Relaxed surfaces of AlCdSSb (Pna21)

Miller indices refer to the conventional cell with roughly a = 7.3 Å, b = 8.5 Å, c = 6.9 Å. A slab's termination, or an adsorbate's site, needn't be the most stable one. Unless it was free, the lattice is the bulk crystal's, which may come from another functional.

A (100) slab (8 Al, 8 Cd, 8 S and 8 Sb atoms), relaxed in r2SCAN:
32
Lattice="6.8183 0 0 0 8.4257 0 0 0 27.3319" pbc="T T F"
Sb 6.313 5.466 6.646
S 5.788 0.949 7.705
Cd 3.847 5.357 7.755
Al 3.679 0.95 8.327
Al 6.807 7.382 8.37
Cd 6.564 3.405 8.525
S 2.42 7.536 8.507
Sb 2.533 3.178 8.906
Sb 6.051 7.187 10.891
Cd 3.288 7.271 11.15
S 5.797 3.257 11.26
Al 3.46 3.226 11.379
Al 0.031 5.081 12.22
S 2.386 5.064 12.311
Cd 6.651 1.005 12.429
Sb 2.6 1.092 12.644
Sb 6.01 5.305 14.688
Cd 3.242 5.218 14.903
S 5.795 0.852 15.021
Al 3.44 0.868 15.112
Al 0.051 7.439 15.953
S 2.388 7.47 16.072
Cd 6.697 3.058 16.182
Sb 2.642 2.974 16.441
Sb 5.942 7.39 18.426
S 5.829 3.323 18.824
Cd 3.155 7.618 18.807
Al 3.398 3.169 18.962
Al 0.27 5.163 19.004
Cd 0.438 1.144 19.576
S 2.379 5.161 19.627
Sb 2.903 1.253 20.686

A (120) slab (12 Al, 12 Cd, 12 S and 12 Sb atoms), relaxed in r2SCAN:
48
Lattice="6.8183 0 0 0 17.2167 0 0 0 23.3585" pbc="T T F"
Sb 2.856 4.622 6.886
Sb 2.884 8.789 7.112
S 2.458 17.132 7.185
S 2.414 12.736 7.461
Cd 0.327 4.376 7.813
Al 0.422 17.127 7.904
Cd 0.337 8.717 8.031
Al 0.355 12.745 8.249
Cd 3.11 2.236 8.3
Al 3.404 6.589 8.543
Al 3.4 10.931 8.543
Sb 5.935 14.965 8.54
Sb 5.907 2.002 8.606
S 5.824 10.978 8.596
Cd 3.137 15.087 8.594
S 5.828 6.634 8.797
S 2.362 6.512 10.706
Al 0.022 6.471 10.856
S 2.338 2.041 11.021
Al 6.809 2.023 11.082
Sb 2.591 11.125 11.055
Cd 6.622 11.02 11.28
Sb 2.561 15.324 11.305
Cd 6.599 15.294 11.305
Cd 3.189 4.346 12.053
Sb 5.97 4.315 12.054
Cd 3.213 8.62 12.078
Al 3.4 0.401 12.276
S 5.747 0.382 12.337
Sb 6.001 8.514 12.304
Al 3.432 13.169 12.503
S 5.771 13.128 12.653
S 2.418 13.006 14.562
Sb 2.498 0.421 14.752
Cd 6.546 4.553 14.764
Sb 2.525 4.675 14.819
S 2.415 8.662 14.763
Al 6.809 8.708 14.816
Al 6.813 13.051 14.816
Cd 6.519 0.188 15.058
Al 3.764 6.895 15.109
Cd 3.746 10.922 15.327
Al 3.831 2.512 15.455
Cd 3.737 15.264 15.545
S 5.823 6.904 15.898
S 5.867 2.508 16.173
Sb 6.294 10.851 16.247
Sb 6.265 15.018 16.473
